Relaxed structures: Hg0.625Zn0.375S0.8125Te0.1875/Zn0.8125Cd0.1875Se on Zn0.0625Cd0.9375S(110)

Each layer is strained to the substrate's lattice, and an alloy is one quasirandom cell.

Bulk Hg0.625Zn0.375S0.8125Te0.1875, strained in its (110) plane (10 Hg, 13 S, 3 Te and 6 Zn atoms), relaxed in r2SCAN+rVV10:
32
Lattice="8.2477 0 0 0 11.664 0 0 0 8.2091" pbc="T T T"
Hg 4.226 0.241 1.04
Te 6.01 4.255 1.047
S 2.189 4.481 1.04
Hg 0.012 5.828 0.958
Zn 4.005 5.905 1.044
Te 6.297 10.104 0.974
S 2.171 10.239 1.058
Hg 0.197 0.193 1.324
Hg 2.085 3.006 3.138
S 4.038 7.015 3.118
Hg 6.11 8.442 3.131
Hg 2.092 8.697 3.09
S 0.043 7.143 3.222
S 4.216 1.534 3.27
S 8.157 1.664 3.329
Zn 6.159 2.894 3.319
S 5.967 10.221 5.036
Zn 4.147 0.054 5.101
S 6.144 4.472 5.107
S 2.057 4.649 5.093
Zn 4.104 5.771 5.115
Zn 8.226 5.777 5.113
S 2.255 10.307 5.097
Hg 8.202 11.372 5.179
Zn 5.989 3.01 6.935
Hg 6.074 8.493 6.938
S 4.223 1.492 6.974
S 0.034 7.191 6.975
Hg 2.237 3.108 7.089
S 4.024 7.018 7.149
Te 8.183 1.614 7.173
Hg 2.089 8.77 7.168

Bulk Zn0.8125Cd0.1875Se, strained in its (110) plane (3 Cd, 16 Se and 13 Zn atoms), relaxed in r2SCAN+rVV10:
32
Lattice="8.2477 0 0 0 11.664 0 0 0 7.9973" pbc="T T T"
Se 2.053 4.422 1
Zn 0.02 5.845 1.011
Zn 4.099 5.873 1.011
Se 2.052 10.219 1.018
Se 6.193 10.248 1.004
Zn 0.018 11.619 1.017
Zn 4.101 11.63 1.029
Se 6.183 4.523 1.091
Se 4.129 1.574 2.901
Zn 6.221 2.912 2.948
Se 4.117 7.428 2.908
Se 8.245 1.449 2.979
Zn 2.027 2.903 2.958
Se 0.013 7.303 2.988
Zn 2.028 8.727 2.964
Zn 6.224 8.738 2.96
Se 6.299 4.389 4.898
Se 1.947 4.287 5.004
Zn 0.024 5.846 4.989
Cd 4.095 5.824 4.99
Se 1.955 10.095 4.992
Se 6.301 10.121 4.998
Zn 0.023 11.618 4.967
Cd 4.115 11.602 4.966
Se 0.11 1.344 6.999
Zn 2.023 2.902 7.043
Cd 6.223 2.883 7.038
Se 0.002 7.285 7.011
Zn 2.027 8.732 7.044
Zn 6.221 8.737 7.042
Se 4.01 1.466 7.097
Se 4.121 7.41 7.091

A superlattice of the two layers (6 Cd, 20 Hg, 26 S, 32 Se, 6 Te and 38 Zn atoms), relaxed in r2SCAN:
128
Lattice="8.2477 0 0 0 11.664 0 0 0 32.4127" pbc="T T T"
S 2.15 4.383 0.929
S 2.067 10.118 1.03
Te 6.246 10.085 0.966
Hg 0.041 5.859 1.111
Zn 3.952 5.863 1.135
Hg 4.093 0.104 1.236
Hg 0.131 0.171 1.166
Te 6.034 4.308 1.245
Hg 2.083 2.992 3.112
Hg 6.086 8.391 3.113
Hg 2.073 8.673 3.118
S 8.163 1.604 3.223
S 4.006 6.969 3.207
S 4.205 1.496 3.384
Zn 6.161 2.838 3.407
S 0.031 7.129 3.37
S 2.056 4.577 5.121
S 5.966 10.165 5.058
S 2.244 10.27 5.131
Hg 8.189 11.368 5.102
Zn 4.148 0 5.191
S 6.143 4.405 5.205
Zn 4.105 5.714 5.195
Zn 8.228 5.717 5.232
Zn 5.987 2.949 7.031
Hg 6.097 8.478 6.987
S 4.221 1.426 7.074
Hg 2.232 3.036 7.133
S 0.034 7.129 7.085
Te 8.175 1.545 7.165
S 4.038 6.986 7.196
Hg 2.077 8.72 7.181
Hg 4.212 0.16 9.347
Te 6.001 4.199 9.335
S 2.186 4.428 9.291
Hg 8.247 5.77 9.286
Zn 3.998 5.858 9.279
Te 6.285 10.026 9.283
S 2.159 10.172 9.301
Hg 0.186 0.128 9.521
Hg 2.084 8.64 11.334
Hg 2.097 2.996 11.412
S 4.033 6.958 11.353
S 8.174 1.618 11.526
Hg 6.108 8.387 11.477
S 4.215 1.48 11.563
Zn 6.161 2.827 11.595
S 0.044 7.081 11.553
Zn 4.125 5.711 13.339
S 2.246 10.27 13.332
Zn 4.159 -0.001 13.385
S 6.15 4.394 13.379
S 2.073 4.566 13.431
Zn 8.231 5.706 13.439
S 5.993 10.178 13.358
Hg 8.217 11.403 13.392
S 4.284 1.4 15.304
Zn 6.01 3.044 15.295
S 4.133 7.052 15.283
S 8.243 7.108 15.333
Hg 2.092 8.637 15.337
Hg 2.234 2.93 15.403
Hg 6.163 8.64 15.415
Te 8.128 1.52 15.495
Zn 4.164 0.117 17.273
Se 6.159 4.456 17.312
Zn 4.142 5.895 17.318
Zn 8.231 5.854 17.303
Se 2.099 10.342 17.411
Se 2.077 4.553 17.521
Se 6.172 10.309 17.488
Zn 8.244 11.625 17.557
Se 4.126 1.635 19.216
Se 4.132 7.472 19.203
Zn 6.222 2.961 19.27
Se 0.005 7.343 19.29
Zn 2.037 8.777 19.303
Zn 2.031 2.959 19.384
Zn 6.221 8.769 19.387
Se 0.005 1.509 19.451
Se 6.297 4.457 21.204
Zn 0.029 5.911 21.314
Cd 4.092 5.896 21.313
Cd 4.112 11.647 21.277
Se 1.953 4.354 21.409
Se 1.961 10.124 21.354
Se 6.301 10.171 21.395
Zn 0.032 11.653 21.394
Cd 6.219 2.939 23.348
Se 0.112 1.403 23.396
Se 4.016 1.504 23.427
Zn 2.033 2.948 23.423
Se 0.005 7.331 23.353
Zn 2.035 8.776 23.413
Zn 6.218 8.774 23.415
Se 4.125 7.44 23.456
Zn 0.025 5.89 25.347
Zn 0.023 -0.001 25.39
Zn 4.105 0.024 25.376
Se 2.056 4.462 25.375
Se 6.191 4.56 25.422
Zn 4.102 5.904 25.385
Se 2.06 10.263 25.389
Se 6.194 10.3 25.354
Se 8.245 1.496 27.344
Se 4.138 1.616 27.26
Zn 2.035 2.939 27.329
Zn 6.223 2.976 27.297
Se 0.013 7.357 27.318
Se 4.125 7.464 27.287
Zn 2.036 8.769 27.342
Zn 6.22 8.783 27.291
Se 6.294 4.462 29.244
Se 1.962 4.369 29.331
Zn 0.036 5.892 29.306
Se 6.293 10.165 29.323
Cd 4.105 11.648 29.341
Zn 0.043 11.651 29.317
Cd 4.095 5.902 29.411
Se 1.966 10.125 29.381
Zn 6.209 8.628 31.234
Se 0.182 1.471 31.267
Cd 6.228 2.862 31.315
Se 0.053 7.341 31.304
Se 3.959 1.558 31.431
Zn 2.044 3.071 31.402
Zn 2.039 8.837 31.485
Se 4.075 7.393 31.586
